Relaxed point defects in SiC (R3m)

Each is one defect in a periodic cell, named by the atoms that it adds and removes. Nearby atoms may have rearranged, and its site needn't be the most stable one. Unless it was free, the lattice is the bulk crystal's, which may come from another functional.

One interstitial C atom (C73Si72, charge -1, atomic moments summing to 0.5 μB), loosely relaxed in r2SCAN:
145
Lattice="-4.6185 -7.9994 0 4.6185 -7.9994 0 1.5395 0.8888 20.1368" pbc="T T T"
C 1.515 -13.327 1.848
C -0.023 -10.663 1.849
C 3.048 -10.665 1.847
C -1.561 -7.995 1.854
C 1.517 -7.996 1.856
C 4.595 -8.005 1.876
C -0.024 -5.328 1.856
C 3.052 -5.331 1.868
C 1.508 -2.658 1.875
Si -0.025 -12.438 2.48
Si -1.564 -9.774 2.48
Si 1.51 -9.777 2.478
Si -3.105 -7.104 2.479
Si -0.025 -7.106 2.479
Si 3.052 -7.109 2.488
Si -1.571 -4.439 2.478
Si 1.51 -4.439 2.488
Si -0.037 -1.78 2.491
C -0.027 -12.437 4.378
C -1.566 -9.77 4.376
C 1.511 -9.77 4.377
C -3.105 -7.103 4.375
C -0.025 -7.103 4.373
C 3.052 -7.104 4.38
C -1.567 -4.438 4.377
C 1.512 -4.438 4.381
C -0.031 -1.774 4.384
Si 1.517 -13.326 4.999
Si -0.023 -10.659 4.999
Si 3.055 -10.66 5.001
Si -1.559 -7.991 4.993
Si 1.517 -7.992 4.998
Si 4.597 -7.992 4.999
Si -0.022 -5.326 4.999
Si 3.057 -5.326 5.003
Si 1.517 -2.659 5
C 1.528 -13.322 6.887
C -0.013 -10.655 6.887
C 3.064 -10.656 6.887
C -1.547 -7.986 6.875
C 1.528 -7.988 6.884
C 4.608 -7.988 6.885
C -0.011 -5.323 6.885
C 3.068 -5.322 6.891
C 1.528 -2.655 6.885
Si -0.006 -14.211 7.517
Si -1.547 -11.542 7.517
Si 1.53 -11.545 7.515
Si -3.077 -8.872 7.503
Si -0.007 -8.875 7.51
Si 3.071 -8.876 7.51
Si -1.544 -6.211 7.511
Si 1.533 -6.211 7.516
Si -0.007 -3.545 7.511
C 0.003 -14.209 9.403
C -1.538 -11.54 9.403
C 1.537 -11.543 9.399
C -3.06 -8.866 9.376
C 0.004 -8.871 9.392
C 3.083 -8.874 9.392
C -1.533 -6.207 9.393
C 1.543 -6.207 9.402
C 0.003 -3.54 9.393
Si 0.004 -12.431 10.037
Si -1.527 -9.758 10.03
Si 1.542 -9.762 10.023
Si -3.064 -7.095 10.029
Si 0.008 -7.096 10.033
Si 3.086 -7.099 10.035
Si -1.535 -4.432 10.024
Si 1.544 -4.428 10.034
Si 0.029 -1.749 9.996
C 0.056 -1.736 11.845
C 0.003 -12.434 11.921
C -1.513 -9.757 11.913
C 1.548 -9.765 11.904
C -3.053 -7.087 11.91
C 0.016 -7.092 11.917
C 3.091 -7.098 11.92
C -1.535 -4.427 11.909
C 1.546 -4.425 11.919
Si 3.144 -10.62 12.447
Si 4.65 -7.977 12.542
Si 1.565 -2.639 12.54
Si 1.545 -13.313 12.557
Si 0.02 -10.662 12.559
Si -1.516 -7.981 12.557
Si 1.558 -7.992 12.553
Si 0.007 -5.311 12.55
Si 3.084 -5.322 12.561
C 3.461 -10.406 14.206
C 1.502 -13.383 14.43
C -0.044 -10.675 14.436
C -1.505 -7.981 14.446
C 1.558 -8.004 14.436
C 4.676 -7.932 14.42
C -0.007 -5.304 14.431
C 3.069 -5.328 14.449
C 1.605 -2.64 14.42
Si 0.028 -8.906 15.087
Si 3.164 -8.8 15.062
Si -1.546 -6.194 15.084
Si 1.53 -6.221 15.073
Si 4.615 -6.234 15.077
Si 0.094 -3.529 15.066
Si 3.063 -3.543 15.079
Si 1.568 -0.864 15.068
Si 1.235 -11.757 15.249
C 2.713 -10.897 15.298
C 0.006 -8.905 16.982
C 3.103 -8.821 16.956
C -1.557 -6.207 16.981
C 1.522 -6.224 16.961
C 4.599 -6.242 16.974
C 0.055 -3.565 16.962
C 3.044 -3.551 16.973
C 1.544 -0.88 16.969
C 1.348 -11.663 17.129
Si 3.002 -10.693 17.28
Si -1.54 -7.995 17.594
Si 1.548 -8 17.587
Si 4.611 -8 17.608
Si -0.007 -5.316 17.589
Si 3.06 -5.335 17.589
Si 1.523 -2.66 17.606
Si 1.488 -13.382 17.665
Si -0.072 -10.676 17.662
C 3.047 -10.67 19.4
C 1.519 -13.363 19.533
C -0.046 -10.653 19.53
C -1.554 -7.998 19.488
C 1.527 -7.997 19.476
C 4.61 -8.002 19.493
C -0.016 -5.328 19.477
C 3.061 -5.331 19.482
C 1.521 -2.656 19.491
Si 3.053 -12.421 20.078
Si 1.534 -9.788 20.079
Si 4.564 -9.793 20.074
Si -0.015 -7.106 20.099
Si 3.062 -7.113 20.1
Si 6.139 -7.125 20.132
Si 1.516 -4.437 20.1
Si 4.595 -4.444 20.117
Si 3.045 -1.769 20.13

One interstitial Si atom (C72Si73, charge +4), relaxed in r2SCAN:
145
Lattice="-4.6185 -7.9994 0 4.6185 -7.9994 0 1.5395 0.8888 20.1368" pbc="T T T"
C 1.538 -13.334 1.848
C -1.547 -7.994 1.848
C 4.621 -7.994 1.849
C 0.002 -5.328 1.844
C 3.077 -5.328 1.844
C 1.539 -2.665 1.844
C -0.002 -10.663 1.872
C 3.08 -10.664 1.874
C 1.538 -7.993 1.874
Si -0.005 -12.458 2.435
Si -1.561 -9.764 2.435
Si 1.535 -9.774 2.39
Si -0.024 -7.097 2.433
Si 3.09 -7.097 2.435
Si -1.545 -4.462 2.433
Si 0.012 -1.766 2.434
Si -3.085 -7.107 2.459
Si 1.535 -4.441 2.451
C -0.012 -12.473 4.359
C -1.581 -9.757 4.359
C 1.527 -9.774 4.442
C -3.096 -7.109 4.381
C -0.043 -7.09 4.359
C 3.092 -7.092 4.359
C -1.55 -4.476 4.359
C 1.528 -4.442 4.372
C 0.016 -1.762 4.359
Si -0.137 -10.736 4.852
Si 3.201 -10.742 4.852
Si 1.527 -7.847 4.851
Si 1.531 -13.344 4.994
Si -1.564 -7.988 4.993
Si 4.619 -7.992 4.996
Si 0.001 -5.326 4.99
Si 3.065 -5.326 4.991
Si 1.532 -2.673 4.99
Si 1.533 -9.774 6.272
C 1.536 -13.356 6.891
C 0.041 -10.638 6.871
C 3.032 -10.635 6.877
C -1.569 -7.981 6.89
C 1.539 -8.049 6.877
C 4.635 -7.985 6.893
C -0.011 -5.335 6.885
C 3.083 -5.335 6.886
C 1.537 -2.655 6.885
Si 0 -14.219 7.559
Si -1.571 -11.571 7.557
Si -3.081 -8.886 7.56
Si -1.54 -6.218 7.56
Si 1.541 -6.178 7.558
Si 0.039 -3.574 7.558
Si 1.545 -11.712 7.665
Si -0.142 -8.799 7.667
Si 3.215 -8.81 7.668
C 0.004 -14.218 9.421
C -1.525 -11.546 9.409
C -3.076 -8.885 9.421
C -1.535 -6.218 9.421
C 1.543 -6.231 9.409
C -0.006 -3.547 9.409
C 1.544 -11.559 9.461
C -0.004 -8.881 9.463
C 3.087 -8.883 9.464
Si -0.005 -12.454 10.096
Si -1.551 -9.778 10.097
Si 1.545 -9.774 10.097
Si -3.072 -7.107 10.079
Si 0.002 -7.09 10.097
Si 3.091 -7.09 10.095
Si -1.52 -4.454 10.096
Si 1.548 -4.441 10.066
Si 0.025 -1.78 10.096
C 0.005 -12.441 11.945
C -1.533 -9.776 11.946
C 1.546 -9.774 11.944
C -3.07 -7.107 11.938
C 0.009 -7.104 11.946
C 3.086 -7.105 11.945
C -1.528 -4.441 11.945
C 1.548 -4.441 11.928
C 0.01 -1.777 11.945
Si 1.552 -13.331 12.583
Si 0.01 -10.664 12.586
Si 3.092 -10.663 12.586
Si -1.529 -7.995 12.583
Si 1.552 -7.995 12.586
Si 4.633 -7.995 12.583
Si 0.014 -5.328 12.585
Si 3.09 -5.329 12.585
Si 1.552 -2.665 12.585
C 1.554 -13.329 14.449
C -1.524 -7.996 14.449
C 4.633 -7.996 14.45
C 0.014 -10.663 14.451
C 3.094 -10.663 14.451
C 1.554 -7.996 14.451
C 0.017 -5.329 14.451
C 3.092 -5.329 14.451
C 1.554 -2.666 14.451
Si 1.557 -11.551 15.081
Si 0.018 -8.885 15.082
Si 3.097 -8.885 15.081
Si -1.521 -6.218 15.081
Si 1.558 -6.219 15.083
Si 4.637 -6.218 15.08
Si 0.018 -3.552 15.083
Si 3.097 -3.552 15.084
Si 1.558 -0.885 15.08
C 1.563 -11.55 16.969
C 0.023 -8.884 16.969
C 3.102 -8.884 16.97
C -1.516 -6.218 16.967
C 1.563 -6.218 16.97
C 4.642 -6.218 16.969
C 0.022 -3.551 16.97
C 3.102 -3.551 16.973
C 1.562 -0.884 16.968
Si 1.558 -13.328 17.577
Si 0.02 -10.661 17.579
Si 3.097 -10.662 17.578
Si -1.521 -7.995 17.577
Si 1.558 -7.996 17.578
Si 4.637 -7.996 17.578
Si 0.018 -5.329 17.578
Si 3.098 -5.331 17.578
Si 1.556 -2.661 17.578
C 1.551 -13.328 19.475
C 0.013 -10.661 19.479
C 3.092 -10.662 19.482
C -1.527 -7.996 19.475
C 1.552 -7.995 19.482
C 4.631 -7.995 19.482
C 0.013 -5.328 19.475
C 3.092 -5.33 19.479
C 1.551 -2.662 19.478
Si 0.008 -12.44 20.073
Si -1.532 -9.773 20.072
Si 1.547 -9.773 20.07
Si -3.068 -7.105 20.073
Si 0.004 -7.104 20.072
Si 3.086 -7.106 20.071
Si -1.532 -4.444 20.072
Si 1.548 -4.44 20.072
Si 0.008 -1.774 20.071

One interstitial Si atom (C72Si73, charge +3, atomic moments summing to 0.2 μB), relaxed in r2SCAN:
145
Lattice="-4.6185 -7.9994 0 4.6185 -7.9994 0 1.5395 0.8888 20.1368" pbc="T T T"
C 1.534 -13.331 1.849
C -1.55 -7.991 1.849
C 4.616 -7.992 1.85
C -0.004 -5.326 1.845
C 3.072 -5.326 1.846
C 1.534 -2.663 1.846
C -0.007 -10.66 1.873
C 3.074 -10.661 1.873
C 1.533 -7.992 1.873
Si -0.011 -12.455 2.448
Si -1.565 -9.762 2.447
Si 1.529 -9.771 2.416
Si -0.027 -7.095 2.446
Si 3.083 -7.095 2.448
Si -1.55 -4.456 2.446
Si 0.004 -1.764 2.447
Si -3.091 -7.104 2.468
Si 1.529 -4.438 2.462
C -0.021 -12.467 4.362
C -1.59 -9.752 4.361
C 1.513 -9.767 4.446
C -3.102 -7.103 4.381
C -0.051 -7.085 4.362
C 3.083 -7.086 4.362
C -1.561 -4.468 4.363
C 1.519 -4.436 4.376
C 0.005 -1.756 4.363
Si -0.15 -10.734 4.881
Si 3.192 -10.735 4.877
Si 1.52 -7.836 4.88
Si 1.521 -13.339 5.003
Si -1.57 -7.985 5.003
Si 4.611 -7.985 5.004
Si -0.008 -5.321 5
Si 3.058 -5.321 5.002
Si 1.524 -2.666 5.001
Si 1.526 -9.768 6.285
C 1.529 -13.358 6.891
C 0.027 -10.638 6.878
C 3.029 -10.635 6.875
C -1.575 -7.979 6.891
C 1.53 -8.031 6.878
C 4.633 -7.978 6.891
C -0.017 -5.331 6.887
C 3.076 -5.329 6.889
C 1.53 -2.651 6.888
Si -0.009 -14.216 7.552
Si -1.575 -11.573 7.55
Si -3.087 -8.885 7.551
Si -1.541 -6.214 7.554
Si 1.542 -6.175 7.553
Si 0.034 -3.57 7.556
Si 1.54 -11.713 7.658
Si -0.137 -8.797 7.656
Si 3.211 -8.8 7.655
C 0.006 -14.219 9.419
C -1.523 -11.548 9.408
C -3.071 -8.887 9.418
C -1.533 -6.222 9.419
C 1.547 -6.231 9.41
C -0.001 -3.549 9.411
C 1.548 -11.562 9.459
C 0.002 -8.884 9.458
C 3.092 -8.885 9.458
Si 0 -12.454 10.083
Si -1.544 -9.782 10.083
Si 1.55 -9.777 10.08
Si -3.069 -7.109 10.068
Si 0.008 -7.093 10.083
Si 3.094 -7.094 10.082
Si -1.515 -4.456 10.084
Si 1.553 -4.444 10.056
Si 0.028 -1.782 10.083
C 0.014 -12.446 11.941
C -1.525 -9.78 11.941
C 1.556 -9.779 11.937
C -3.063 -7.112 11.933
C 0.017 -7.109 11.941
C 3.095 -7.11 11.94
C -1.52 -4.446 11.941
C 1.558 -4.446 11.926
C 0.019 -1.781 11.94
Si 1.559 -13.335 12.574
Si 0.019 -10.668 12.575
Si 3.1 -10.667 12.575
Si -1.522 -7.999 12.574
Si 1.56 -7.999 12.575
Si 4.64 -7.999 12.574
Si 0.023 -5.333 12.576
Si 3.098 -5.334 12.577
Si 1.56 -2.67 12.576
C 1.561 -13.333 14.446
C 0.021 -10.667 14.448
C 3.1 -10.667 14.447
C -1.518 -8 14.446
C 1.561 -8 14.447
C 4.64 -8 14.446
C 0.023 -5.333 14.448
C 3.099 -5.333 14.449
C 1.561 -2.669 14.448
Si 1.564 -11.555 15.077
Si 0.024 -8.889 15.077
Si 3.103 -8.889 15.077
Si -1.515 -6.222 15.076
Si 1.564 -6.223 15.078
Si 4.643 -6.222 15.076
Si 0.024 -3.555 15.078
Si 3.104 -3.556 15.08
Si 1.563 -0.889 15.076
C 1.566 -11.553 16.967
C 0.026 -8.886 16.968
C 3.105 -8.886 16.967
C -1.513 -6.22 16.965
C 1.566 -6.22 16.968
C 4.645 -6.22 16.967
C 0.026 -3.553 16.968
C 3.105 -3.553 16.972
C 1.565 -0.887 16.967
Si 1.561 -13.33 17.579
Si 0.023 -10.663 17.581
Si 3.099 -10.663 17.58
Si -1.519 -7.997 17.579
Si 1.561 -7.997 17.58
Si 4.639 -7.997 17.579
Si 0.021 -5.331 17.579
Si 3.1 -5.333 17.581
Si 1.559 -2.663 17.58
C 1.55 -13.328 19.474
C 0.012 -10.661 19.479
C 3.09 -10.662 19.48
C -1.529 -7.995 19.474
C 1.55 -7.995 19.481
C 4.63 -7.995 19.48
C 0.011 -5.328 19.474
C 3.09 -5.33 19.479
C 1.549 -2.661 19.479
Si 0.006 -12.439 20.081
Si -1.534 -9.773 20.08
Si 1.546 -9.772 20.08
Si -3.07 -7.104 20.081
Si 0.002 -7.104 20.08
Si 3.085 -7.107 20.08
Si -1.534 -4.443 20.08
Si 1.545 -4.439 20.08
Si 0.005 -1.773 20.08
